Relaxed point defects in ErAcAl4 (P6/mmm)

Each is one defect in a periodic cell, named by the atoms that it adds and removes. Nearby atoms may have rearranged, and its site needn't be the most stable one. Unless it was free, the lattice is the bulk crystal's, which may come from another functional.

One interstitial H atom (Ac3Al12Er3H), relaxed in r2SCAN with the lattice free:
19
Lattice="0 -0.0001 7.7538 6.8806 3.9725 0 -6.8806 3.9725 0" pbc="T T T"
Al -4.541 2.689 1.527
Al 0.073 2.689 1.527
Al -4.528 5.33 1.518
Al 0.059 5.33 1.518
Al -2.234 6.639 1.527
Al -2.234 1.357 1.555
H -2.234 1.357 3.415
Ac 0.028 0.051 3.785
Ac -2.234 3.97 3.785
Ac 2.384 4.024 3.785
Al -4.528 2.682 6.023
Al 0.06 2.682 6.023
Al -2.234 6.654 6.023
Al -4.528 5.33 6.056
Al 0.059 5.33 6.056
Al -2.234 1.357 6.158
Er 0.058 0.034 7.675
Er -2.234 4.004 7.675
Er 2.354 4.007 7.675
